Relaxed structures from a DFT study of an adlayer of Cp on Ir(211)

They can include metastable forms and reference structures, such as a clean host or a free molecule. Learned potentials proposed many of the starting structures, and made any amorphous part.

A slab (C5H5Ir120), relaxed in rev-vdW-DF2 with the first 60 atoms held:
130
Lattice="13.643 0 0 -2.7286 13.3674 0 0 0 27.5" pbc="T T F"
Ir 6.822 0 6
Ir -0.273 1.337 6
Ir 6.276 2.674 6
Ir -0.819 4.01 6
Ir 5.73 5.347 6
Ir -1.364 6.684 6
Ir 5.184 8.02 6
Ir -1.91 9.357 6
Ir 4.639 10.694 6
Ir -2.456 12.031 6
Ir 2.183 0.446 6.788
Ir 8.732 1.782 6.788
Ir 1.637 3.119 6.788
Ir 8.186 4.456 6.788
Ir 1.091 5.792 6.788
Ir 7.64 7.129 6.788
Ir 0.546 8.466 6.788
Ir 7.094 9.803 6.788
Ir 0 11.139 6.788
Ir 6.549 12.476 6.788
Ir 11.187 0.891 7.575
Ir 4.093 2.228 7.575
Ir 10.642 3.565 7.575
Ir 3.547 4.901 7.575
Ir 10.096 6.238 7.575
Ir 3.002 7.575 7.575
Ir 9.55 8.912 7.575
Ir 2.456 10.248 7.575
Ir 9.004 11.585 7.575
Ir 1.91 12.922 7.575
Ir 0 0 8.363
Ir 6.549 1.337 8.363
Ir -0.546 2.674 8.363
Ir 6.003 4.01 8.363
Ir -1.091 5.347 8.363
Ir 5.457 6.684 8.363
Ir -1.637 8.02 8.363
Ir 4.912 9.357 8.363
Ir -2.183 10.694 8.363
Ir 4.366 12.031 8.363
Ir 9.004 0.446 9.151
Ir 1.91 1.782 9.151
Ir 8.459 3.119 9.151
Ir 1.364 4.456 9.151
Ir 7.913 5.792 9.151
Ir 0.819 7.129 9.151
Ir 7.367 8.466 9.151
Ir 0.273 9.803 9.151
Ir 6.822 11.139 9.151
Ir -0.273 12.476 9.151
Ir 4.366 0.891 9.938
Ir 10.914 2.228 9.938
Ir 3.82 3.565 9.938
Ir 10.369 4.901 9.938
Ir 3.274 6.238 9.938
Ir 9.823 7.575 9.938
Ir 2.729 8.912 9.938
Ir 9.277 10.248 9.938
Ir 2.183 11.585 9.938
Ir 8.732 12.922 9.938
Ir 13.343 1.331 10.729
Ir 6.254 2.664 10.725
Ir 12.798 4.004 10.725
Ir 5.705 5.343 10.718
Ir 12.252 6.678 10.721
Ir 5.159 8.015 10.719
Ir 11.706 9.354 10.72
Ir 4.614 10.695 10.725
Ir 11.161 12.026 10.724
Ir 4.074 13.364 10.723
Ir 7.605 7.123 11.448
Ir 2.152 0.439 11.451
Ir 8.705 1.766 11.48
Ir 1.605 3.111 11.452
Ir 8.154 4.44 11.454
Ir 1.051 5.784 11.455
Ir 0.507 8.459 11.456
Ir 7.059 9.805 11.455
Ir -0.037 11.134 11.455
Ir 6.518 12.482 11.48
Ir 11.188 0.892 12.288
Ir 4.096 2.23 12.263
Ir 10.654 3.545 12.285
Ir 3.547 4.902 12.259
Ir 10.101 6.229 12.255
Ir 3.001 7.575 12.257
Ir 9.551 8.923 12.255
Ir 2.458 10.248 12.26
Ir 9.008 11.609 12.285
Ir 1.914 12.923 12.264
Ir 0.005 0.007 13.141
Ir 6.537 1.335 13.142
Ir -0.54 2.672 13.14
Ir 5.985 4.014 13.139
Ir 12.546 5.342 13.144
Ir 5.442 6.682 13.142
Ir 11.997 8.02 13.142
Ir 4.895 9.35 13.14
Ir 11.455 10.7 13.145
Ir 4.353 12.03 13.144
Ir 1.895 1.78 13.781
Ir 8.414 3.152 13.763
Ir 1.345 4.453 13.781
Ir 7.876 5.796 13.774
Ir 0.794 7.126 13.78
Ir 7.334 8.45 13.774
Ir 0.251 9.798 13.781
Ir 6.794 11.093 13.762
Ir -0.291 12.473 13.783
Ir 8.947 0.434 13.899
Ir 4.263 0.871 14.508
Ir 3.718 3.546 14.505
Ir 10.253 4.927 14.496
Ir 3.168 6.219 14.503
Ir 9.714 7.554 14.494
Ir 2.623 8.89 14.501
Ir 9.182 10.181 14.496
Ir 2.077 11.563 14.505
Ir 10.813 2.25 14.558
Ir 8.648 12.862 14.559
C 9.132 0.473 16.088
C 9.751 1.807 16.385
C 7.497 12.857 16.385
H 8.127 0.267 16.476
C 11.451 0.196 16.656
C 11.155 1.639 16.656
H 9.155 2.646 16.745
H 7.279 11.852 16.747
H 11.788 2.368 17.163
H 9.591 13.143 17.163

A slab (C5H5Ir120), relaxed in rev-vdW-DF2 with the first 60 atoms held:
130
Lattice="13.643 0 0 -2.7286 13.3674 0 0 0 27.5" pbc="T T F"
Ir 6.822 0 6
Ir -0.273 1.337 6
Ir 6.276 2.674 6
Ir -0.819 4.01 6
Ir 5.73 5.347 6
Ir -1.364 6.684 6
Ir 5.184 8.02 6
Ir -1.91 9.357 6
Ir 4.639 10.694 6
Ir -2.456 12.031 6
Ir 2.183 0.446 6.788
Ir 8.732 1.782 6.788
Ir 1.637 3.119 6.788
Ir 8.186 4.456 6.788
Ir 1.091 5.792 6.788
Ir 7.64 7.129 6.788
Ir 0.546 8.466 6.788
Ir 7.094 9.803 6.788
Ir 0 11.139 6.788
Ir 6.549 12.476 6.788
Ir 11.187 0.891 7.575
Ir 4.093 2.228 7.575
Ir 10.642 3.565 7.575
Ir 3.547 4.901 7.575
Ir 10.096 6.238 7.575
Ir 3.002 7.575 7.575
Ir 9.55 8.912 7.575
Ir 2.456 10.248 7.575
Ir 9.004 11.585 7.575
Ir 1.91 12.922 7.575
Ir 0 0 8.363
Ir 6.549 1.337 8.363
Ir -0.546 2.674 8.363
Ir 6.003 4.01 8.363
Ir -1.091 5.347 8.363
Ir 5.457 6.684 8.363
Ir -1.637 8.02 8.363
Ir 4.912 9.357 8.363
Ir -2.183 10.694 8.363
Ir 4.366 12.031 8.363
Ir 9.004 0.446 9.151
Ir 1.91 1.782 9.151
Ir 8.459 3.119 9.151
Ir 1.364 4.456 9.151
Ir 7.913 5.792 9.151
Ir 0.819 7.129 9.151
Ir 7.367 8.466 9.151
Ir 0.273 9.803 9.151
Ir 6.822 11.139 9.151
Ir -0.273 12.476 9.151
Ir 4.366 0.891 9.938
Ir 10.914 2.228 9.938
Ir 3.82 3.565 9.938
Ir 10.369 4.901 9.938
Ir 3.274 6.238 9.938
Ir 9.823 7.575 9.938
Ir 2.729 8.912 9.938
Ir 9.277 10.248 9.938
Ir 2.183 11.585 9.938
Ir 8.732 12.922 9.938
Ir 13.343 1.329 10.721
Ir 6.252 2.669 10.723
Ir 12.797 4.005 10.723
Ir 5.706 5.34 10.721
Ir 12.249 6.681 10.722
Ir 5.159 8.016 10.72
Ir 11.705 9.353 10.721
Ir 4.614 10.688 10.72
Ir 11.16 12.025 10.72
Ir 4.068 13.366 10.721
Ir 2.145 0.438 11.455
Ir 8.704 1.78 11.462
Ir 1.603 3.112 11.456
Ir 8.159 4.448 11.462
Ir 1.054 5.785 11.455
Ir 7.607 7.12 11.452
Ir 0.506 8.458 11.455
Ir 7.059 9.796 11.452
Ir -0.039 11.132 11.455
Ir 6.514 12.472 11.453
Ir 11.184 0.915 12.292
Ir 4.096 2.229 12.261
Ir 10.644 3.565 12.285
Ir 3.551 4.903 12.26
Ir 10.101 6.215 12.293
Ir 3.004 7.576 12.259
Ir 9.555 8.9 12.259
Ir 2.459 10.25 12.259
Ir 9.004 11.598 12.259
Ir 1.913 12.923 12.259
Ir 13.639 0.001 13.145
Ir -0.543 2.673 13.125
Ir -1.091 5.35 13.123
Ir 5.444 6.684 13.139
Ir 12.001 8.021 13.144
Ir 4.899 9.356 13.146
Ir 11.451 10.693 13.14
Ir 4.354 12.028 13.139
Ir 6.543 1.332 13.151
Ir 5.994 4.014 13.15
Ir 8.98 0.425 13.778
Ir 1.892 1.778 13.782
Ir 8.396 3.107 13.775
Ir 1.347 4.453 13.781
Ir 7.88 5.805 13.778
Ir 0.8 7.127 13.781
Ir 7.334 8.464 13.776
Ir 0.25 9.799 13.781
Ir 6.79 11.13 13.776
Ir -0.296 12.473 13.781
Ir 4.262 0.869 14.502
Ir 3.717 3.545 14.504
Ir 3.17 6.218 14.503
Ir 9.704 7.595 14.501
Ir 2.623 8.892 14.502
Ir 9.167 10.227 14.496
Ir 2.077 11.565 14.501
Ir 8.631 12.859 14.501
Ir 10.87 2.202 14.571
Ir 10.317 4.91 14.572
C 11.704 3.025 16.418
C 11.417 4.483 16.416
H 12.697 2.624 16.617
H 12.185 5.232 16.608
C 10.457 2.339 16.703
C 10.006 4.649 16.71
C 9.423 3.336 16.761
H 8.366 3.13 16.933
H 10.348 1.338 17.117
H 9.529 5.536 17.122

A slab (C5H5Ir120), relaxed in rev-vdW-DF2 with the first 60 atoms held:
130
Lattice="13.643 0 0 -2.7286 13.3674 0 0 0 27.5" pbc="T T F"
Ir 6.822 0 6
Ir -0.273 1.337 6
Ir 6.276 2.674 6
Ir -0.819 4.01 6
Ir 5.73 5.347 6
Ir -1.364 6.684 6
Ir 5.184 8.02 6
Ir -1.91 9.357 6
Ir 4.639 10.694 6
Ir -2.456 12.031 6
Ir 2.183 0.446 6.788
Ir 8.732 1.782 6.788
Ir 1.637 3.119 6.788
Ir 8.186 4.456 6.788
Ir 1.091 5.792 6.788
Ir 7.64 7.129 6.788
Ir 0.546 8.466 6.788
Ir 7.094 9.803 6.788
Ir 0 11.139 6.788
Ir 6.549 12.476 6.788
Ir 11.187 0.891 7.575
Ir 4.093 2.228 7.575
Ir 10.642 3.565 7.575
Ir 3.547 4.901 7.575
Ir 10.096 6.238 7.575
Ir 3.002 7.575 7.575
Ir 9.55 8.912 7.575
Ir 2.456 10.248 7.575
Ir 9.004 11.585 7.575
Ir 1.91 12.922 7.575
Ir 0 0 8.363
Ir 6.549 1.337 8.363
Ir -0.546 2.674 8.363
Ir 6.003 4.01 8.363
Ir -1.091 5.347 8.363
Ir 5.457 6.684 8.363
Ir -1.637 8.02 8.363
Ir 4.912 9.357 8.363
Ir -2.183 10.694 8.363
Ir 4.366 12.031 8.363
Ir 9.004 0.446 9.151
Ir 1.91 1.782 9.151
Ir 8.459 3.119 9.151
Ir 1.364 4.456 9.151
Ir 7.913 5.792 9.151
Ir 0.819 7.129 9.151
Ir 7.367 8.466 9.151
Ir 0.273 9.803 9.151
Ir 6.822 11.139 9.151
Ir -0.273 12.476 9.151
Ir 4.366 0.891 9.938
Ir 10.914 2.228 9.938
Ir 3.82 3.565 9.938
Ir 10.369 4.901 9.938
Ir 3.274 6.238 9.938
Ir 9.823 7.575 9.938
Ir 2.729 8.912 9.938
Ir 9.277 10.248 9.938
Ir 2.183 11.585 9.938
Ir 8.732 12.922 9.938
Ir 13.346 1.332 10.722
Ir 6.248 2.669 10.722
Ir 12.801 4.004 10.72
Ir 5.7 5.345 10.72
Ir 12.254 6.679 10.72
Ir 5.156 8.016 10.722
Ir 11.709 9.351 10.72
Ir 4.611 10.688 10.72
Ir 11.162 12.027 10.72
Ir 4.063 13.358 10.723
Ir 2.154 0.441 11.456
Ir 8.695 1.775 11.458
Ir 1.61 3.111 11.459
Ir 8.152 4.45 11.452
Ir 1.06 5.782 11.455
Ir 7.601 7.122 11.456
Ir 0.511 8.458 11.454
Ir 7.055 9.794 11.455
Ir -0.033 11.138 11.455
Ir 6.511 12.468 11.456
Ir 11.192 0.891 12.26
Ir 4.096 2.23 12.281
Ir 10.648 3.565 12.259
Ir 3.552 4.88 12.292
Ir 10.1 6.238 12.26
Ir 3.007 7.563 12.261
Ir 9.554 8.913 12.26
Ir 2.455 10.261 12.262
Ir 9.006 11.584 12.258
Ir 1.902 12.956 12.304
Ir 6.554 1.337 13.11
Ir 13.093 2.672 13.149
Ir 6.006 4.015 13.114
Ir 12.542 5.345 13.139
Ir 5.452 6.683 13.145
Ir 11.995 8.017 13.145
Ir 4.903 9.356 13.139
Ir 11.447 10.687 13.136
Ir 4.363 12.032 13.147
Ir 10.906 13.358 13.15
Ir 8.99 0.44 13.783
Ir 1.856 1.767 13.756
Ir 8.448 3.12 13.781
Ir 1.332 4.46 13.782
Ir 7.894 5.788 13.781
Ir 0.79 7.123 13.778
Ir 7.346 8.462 13.781
Ir 0.241 9.789 13.776
Ir 6.798 11.136 13.782
Ir -0.296 12.458 13.777
Ir 10.814 2.207 14.503
Ir 10.267 4.882 14.504
Ir 3.16 6.243 14.506
Ir 9.719 7.554 14.502
Ir 2.619 8.886 14.497
Ir 9.17 10.227 14.502
Ir 2.08 11.516 14.5
Ir 8.63 12.899 14.502
Ir 4.312 0.845 14.637
Ir 3.756 3.554 14.566
H 6.624 1.835 16.254
C 5.54 1.913 16.32
C 4.815 3.201 16.399
C 3.339 1.384 16.631
C 3.416 2.871 16.59
C 4.67 0.847 16.739
H 5.309 4.114 16.737
H 2.434 0.839 16.893
H 2.686 3.492 17.11
H 2.237 13.25 17.149

A slab (C5H5Ir120), relaxed in rev-vdW-DF2 with the first 60 atoms held:
130
Lattice="13.643 0 0 -2.7286 13.3674 0 0 0 27.5" pbc="T T F"
Ir 6.822 0 6
Ir -0.273 1.337 6
Ir 6.276 2.674 6
Ir -0.819 4.01 6
Ir 5.73 5.347 6
Ir -1.364 6.684 6
Ir 5.184 8.02 6
Ir -1.91 9.357 6
Ir 4.639 10.694 6
Ir -2.456 12.031 6
Ir 2.183 0.446 6.788
Ir 8.732 1.782 6.788
Ir 1.637 3.119 6.788
Ir 8.186 4.456 6.788
Ir 1.091 5.792 6.788
Ir 7.64 7.129 6.788
Ir 0.546 8.466 6.788
Ir 7.094 9.803 6.788
Ir 0 11.139 6.788
Ir 6.549 12.476 6.788
Ir 11.187 0.891 7.575
Ir 4.093 2.228 7.575
Ir 10.642 3.565 7.575
Ir 3.547 4.901 7.575
Ir 10.096 6.238 7.575
Ir 3.002 7.575 7.575
Ir 9.55 8.912 7.575
Ir 2.456 10.248 7.575
Ir 9.004 11.585 7.575
Ir 1.91 12.922 7.575
Ir 0 0 8.363
Ir 6.549 1.337 8.363
Ir -0.546 2.674 8.363
Ir 6.003 4.01 8.363
Ir -1.091 5.347 8.363
Ir 5.457 6.684 8.363
Ir -1.637 8.02 8.363
Ir 4.912 9.357 8.363
Ir -2.183 10.694 8.363
Ir 4.366 12.031 8.363
Ir 9.004 0.446 9.151
Ir 1.91 1.782 9.151
Ir 8.459 3.119 9.151
Ir 1.364 4.456 9.151
Ir 7.913 5.792 9.151
Ir 0.819 7.129 9.151
Ir 7.367 8.466 9.151
Ir 0.273 9.803 9.151
Ir 6.822 11.139 9.151
Ir -0.273 12.476 9.151
Ir 4.366 0.891 9.938
Ir 10.914 2.228 9.938
Ir 3.82 3.565 9.938
Ir 10.369 4.901 9.938
Ir 3.274 6.238 9.938
Ir 9.823 7.575 9.938
Ir 2.729 8.912 9.938
Ir 9.277 10.248 9.938
Ir 2.183 11.585 9.938
Ir 8.732 12.922 9.938
Ir 13.346 1.334 10.72
Ir 6.248 2.664 10.72
Ir 12.8 4.006 10.721
Ir 5.7 5.341 10.725
Ir 12.255 6.678 10.72
Ir 5.154 8.019 10.721
Ir 11.708 9.353 10.721
Ir 4.611 10.69 10.721
Ir 11.163 12.025 10.721
Ir 4.066 13.362 10.72
Ir 2.149 0.443 11.456
Ir 8.695 1.775 11.455
Ir 1.608 3.115 11.456
Ir 8.151 4.449 11.456
Ir 1.063 5.785 11.455
Ir 7.603 7.122 11.455
Ir 0.514 8.456 11.456
Ir 7.056 9.796 11.455
Ir -0.034 11.133 11.453
Ir 6.51 12.469 11.455
Ir 11.192 0.892 12.259
Ir 4.091 2.251 12.29
Ir 10.645 3.565 12.26
Ir 3.548 4.902 12.299
Ir 10.1 6.24 12.259
Ir 3.009 7.553 12.291
Ir 9.553 8.913 12.26
Ir 2.462 10.239 12.261
Ir 9.008 11.587 12.26
Ir 1.912 12.934 12.261
Ir 13.637 0.002 13.142
Ir 6.545 1.339 13.146
Ir 13.089 2.667 13.145
Ir 6.008 4.008 13.111
Ir 12.54 5.352 13.146
Ir 5.46 6.69 13.11
Ir 12 8.019 13.141
Ir 4.908 9.356 13.145
Ir 11.452 10.694 13.147
Ir 4.359 12.03 13.139
Ir 8.983 0.443 13.781
Ir 1.894 1.775 13.779
Ir 8.442 3.115 13.783
Ir 1.303 4.445 13.757
Ir 7.902 5.79 13.782
Ir 0.799 7.13 13.78
Ir 7.351 8.464 13.783
Ir 0.241 9.805 13.777
Ir 6.801 11.136 13.782
Ir -0.301 12.463 13.777
Ir 4.264 0.833 14.501
Ir 10.812 2.206 14.503
Ir 10.268 4.88 14.504
Ir 9.722 7.556 14.504
Ir 2.611 8.927 14.502
Ir 9.175 10.23 14.502
Ir 2.074 11.563 14.497
Ir 8.628 12.901 14.501
Ir 3.743 3.525 14.597
Ir 3.186 6.246 14.6
H 6.072 5.435 16.354
C 5.01 5.212 16.461
C 4.459 3.891 16.6
C 3.017 4.032 16.608
C 2.711 5.491 16.608
C 3.976 6.199 16.607
H 5.035 3.03 16.94
H 4.156 7.218 16.949
H 2.325 3.292 17.007
H 1.779 5.891 17.004

A slab (C5H5Ir120), relaxed in rev-vdW-DF2 with the first 60 atoms held:
130
Lattice="13.643 0 0 -2.7286 13.3674 0 0 0 27.5" pbc="T T F"
Ir 6.822 0 6
Ir -0.273 1.337 6
Ir 6.276 2.674 6
Ir -0.819 4.01 6
Ir 5.73 5.347 6
Ir -1.364 6.684 6
Ir 5.184 8.02 6
Ir -1.91 9.357 6
Ir 4.639 10.694 6
Ir -2.456 12.031 6
Ir 2.183 0.446 6.788
Ir 8.732 1.782 6.788
Ir 1.637 3.119 6.788
Ir 8.186 4.456 6.788
Ir 1.091 5.792 6.788
Ir 7.64 7.129 6.788
Ir 0.546 8.466 6.788
Ir 7.094 9.803 6.788
Ir 0 11.139 6.788
Ir 6.549 12.476 6.788
Ir 11.187 0.891 7.575
Ir 4.093 2.228 7.575
Ir 10.642 3.565 7.575
Ir 3.547 4.901 7.575
Ir 10.096 6.238 7.575
Ir 3.002 7.575 7.575
Ir 9.55 8.912 7.575
Ir 2.456 10.248 7.575
Ir 9.004 11.585 7.575
Ir 1.91 12.922 7.575
Ir 0 0 8.363
Ir 6.549 1.337 8.363
Ir -0.546 2.674 8.363
Ir 6.003 4.01 8.363
Ir -1.091 5.347 8.363
Ir 5.457 6.684 8.363
Ir -1.637 8.02 8.363
Ir 4.912 9.357 8.363
Ir -2.183 10.694 8.363
Ir 4.366 12.031 8.363
Ir 9.004 0.446 9.151
Ir 1.91 1.782 9.151
Ir 8.459 3.119 9.151
Ir 1.364 4.456 9.151
Ir 7.913 5.792 9.151
Ir 0.819 7.129 9.151
Ir 7.367 8.466 9.151
Ir 0.273 9.803 9.151
Ir 6.822 11.139 9.151
Ir -0.273 12.476 9.151
Ir 4.366 0.891 9.938
Ir 10.914 2.228 9.938
Ir 3.82 3.565 9.938
Ir 10.369 4.901 9.938
Ir 3.274 6.238 9.938
Ir 9.823 7.575 9.938
Ir 2.729 8.912 9.938
Ir 9.277 10.248 9.938
Ir 2.183 11.585 9.938
Ir 8.732 12.922 9.938
Ir 13.345 1.332 10.717
Ir 6.248 2.669 10.72
Ir 12.801 4.01 10.723
Ir 5.704 5.343 10.722
Ir 12.261 6.681 10.723
Ir 5.16 8.016 10.725
Ir 11.711 9.349 10.724
Ir 4.611 10.689 10.722
Ir 11.162 12.026 10.717
Ir 4.065 13.362 10.721
Ir 2.148 0.439 11.447
Ir 8.693 1.775 11.456
Ir 1.604 3.121 11.455
Ir 8.149 4.449 11.454
Ir 1.058 5.807 11.49
Ir 7.606 7.122 11.456
Ir 0.52 8.441 11.489
Ir 7.059 9.796 11.457
Ir -0.03 11.126 11.455
Ir 6.509 12.468 11.455
Ir 11.189 0.892 12.259
Ir 4.095 2.239 12.258
Ir 10.644 3.565 12.261
Ir 3.545 4.931 12.286
Ir 10.099 6.239 12.263
Ir 3.007 7.577 12.278
Ir 9.552 8.913 12.264
Ir 2.465 10.222 12.285
Ir 9.007 11.586 12.26
Ir 1.916 12.913 12.259
Ir 6.541 1.337 13.142
Ir 13.082 2.664 13.14
Ir 5.997 4.014 13.143
Ir 12.533 5.342 13.126
Ir 5.457 6.691 13.141
Ir 11.987 8.02 13.125
Ir 4.913 9.354 13.14
Ir 11.443 10.7 13.139
Ir 4.36 12.027 13.142
Ir 10.901 13.366 13.141
Ir 8.981 0.442 13.78
Ir 1.879 1.769 13.774
Ir 8.436 3.115 13.781
Ir 1.339 4.407 13.757
Ir 7.894 5.789 13.783
Ir 7.351 8.464 13.782
Ir 0.23 9.839 13.758
Ir 6.804 11.136 13.782
Ir -0.307 12.476 13.774
Ir 0.754 7.117 13.972
Ir 4.258 0.87 14.496
Ir 10.808 2.207 14.503
Ir 3.726 3.499 14.497
Ir 10.26 4.88 14.506
Ir 9.717 7.552 14.509
Ir 2.67 8.95 14.547
Ir 9.175 10.229 14.506
Ir 2.07 11.609 14.497
Ir 8.625 12.903 14.504
Ir 3.231 6.177 14.55
C 0.825 6.409 16.121
C 0.555 7.809 16.125
H 0.07 5.638 16.277
H -0.433 8.244 16.28
C 2.269 6.199 16.43
C 1.817 8.541 16.432
C 2.859 7.526 16.581
H 2.586 5.355 17.047
H 3.811 7.71 17.076
H 1.798 9.436 17.06

A slab (Ir120), relaxed in rev-vdW-DF2 with the first 60 atoms held:
120
Lattice="13.643 0 0 -2.7286 13.3674 0 0 0 22.5" pbc="T T F"
Ir 6.822 0 6
Ir -0.273 1.337 6
Ir 6.276 2.674 6
Ir -0.819 4.01 6
Ir 5.73 5.347 6
Ir -1.364 6.684 6
Ir 5.184 8.02 6
Ir -1.91 9.357 6
Ir 4.639 10.694 6
Ir -2.456 12.031 6
Ir 2.183 0.446 6.788
Ir 8.732 1.782 6.788
Ir 1.637 3.119 6.788
Ir 8.186 4.456 6.788
Ir 1.091 5.792 6.788
Ir 7.64 7.129 6.788
Ir 0.546 8.466 6.788
Ir 7.094 9.803 6.788
Ir 0 11.139 6.788
Ir 6.549 12.476 6.788
Ir 11.187 0.891 7.575
Ir 4.093 2.228 7.575
Ir 10.642 3.565 7.575
Ir 3.547 4.901 7.575
Ir 10.096 6.238 7.575
Ir 3.002 7.575 7.575
Ir 9.55 8.912 7.575
Ir 2.456 10.248 7.575
Ir 9.004 11.585 7.575
Ir 1.91 12.922 7.575
Ir 0 0 8.363
Ir 6.549 1.337 8.363
Ir -0.546 2.674 8.363
Ir 6.003 4.01 8.363
Ir -1.091 5.347 8.363
Ir 5.457 6.684 8.363
Ir -1.637 8.02 8.363
Ir 4.912 9.357 8.363
Ir -2.183 10.694 8.363
Ir 4.366 12.031 8.363
Ir 9.004 0.446 9.151
Ir 1.91 1.782 9.151
Ir 8.459 3.119 9.151
Ir 1.364 4.456 9.151
Ir 7.913 5.792 9.151
Ir 0.819 7.129 9.151
Ir 7.367 8.466 9.151
Ir 0.273 9.803 9.151
Ir 6.822 11.139 9.151
Ir -0.273 12.476 9.151
Ir 4.366 0.891 9.938
Ir 10.914 2.228 9.938
Ir 3.82 3.565 9.938
Ir 10.369 4.901 9.938
Ir 3.274 6.238 9.938
Ir 9.823 7.575 9.938
Ir 2.729 8.912 9.938
Ir 9.277 10.248 9.938
Ir 2.183 11.585 9.938
Ir 8.732 12.922 9.938
Ir 13.344 1.332 10.722
Ir 6.25 2.669 10.722
Ir 12.799 4.005 10.722
Ir 5.704 5.342 10.722
Ir 12.253 6.679 10.722
Ir 5.159 8.016 10.722
Ir 11.707 9.352 10.722
Ir 4.613 10.689 10.722
Ir 11.161 12.026 10.722
Ir 4.067 13.363 10.722
Ir 2.146 0.438 11.454
Ir 8.694 1.775 11.454
Ir 1.6 3.112 11.454
Ir 8.149 4.449 11.454
Ir 1.054 5.785 11.454
Ir 7.603 7.122 11.454
Ir 0.509 8.459 11.454
Ir 7.057 9.796 11.454
Ir -0.037 11.132 11.454
Ir 6.511 12.469 11.454
Ir 11.191 0.893 12.263
Ir 4.096 2.229 12.263
Ir 10.645 3.566 12.263
Ir 3.55 4.903 12.262
Ir 10.099 6.24 12.263
Ir 3.005 7.576 12.263
Ir 9.554 8.913 12.263
Ir 2.459 10.25 12.263
Ir 9.008 11.586 12.263
Ir 1.913 12.923 12.263
Ir 13.635 0 13.143
Ir 6.54 1.337 13.144
Ir 13.089 2.674 13.144
Ir 5.995 4.01 13.144
Ir 12.544 5.347 13.143
Ir 5.449 6.684 13.144
Ir 11.998 8.021 13.144
Ir 4.903 9.357 13.144
Ir 11.452 10.694 13.144
Ir 4.358 12.031 13.144
Ir 8.981 0.442 13.78
Ir 1.888 1.778 13.78
Ir 8.436 3.115 13.78
Ir 1.342 4.452 13.78
Ir 7.89 5.789 13.78
Ir 0.796 7.126 13.78
Ir 7.344 8.463 13.78
Ir 0.25 9.799 13.781
Ir 6.799 11.136 13.78
Ir -0.295 12.473 13.78
Ir 4.259 0.871 14.504
Ir 10.807 2.207 14.504
Ir 3.713 3.544 14.503
Ir 10.261 4.88 14.504
Ir 3.168 6.217 14.504
Ir 9.715 7.554 14.504
Ir 2.622 8.891 14.504
Ir 9.17 10.227 14.504
Ir 2.076 11.564 14.504
Ir 8.624 12.901 14.504
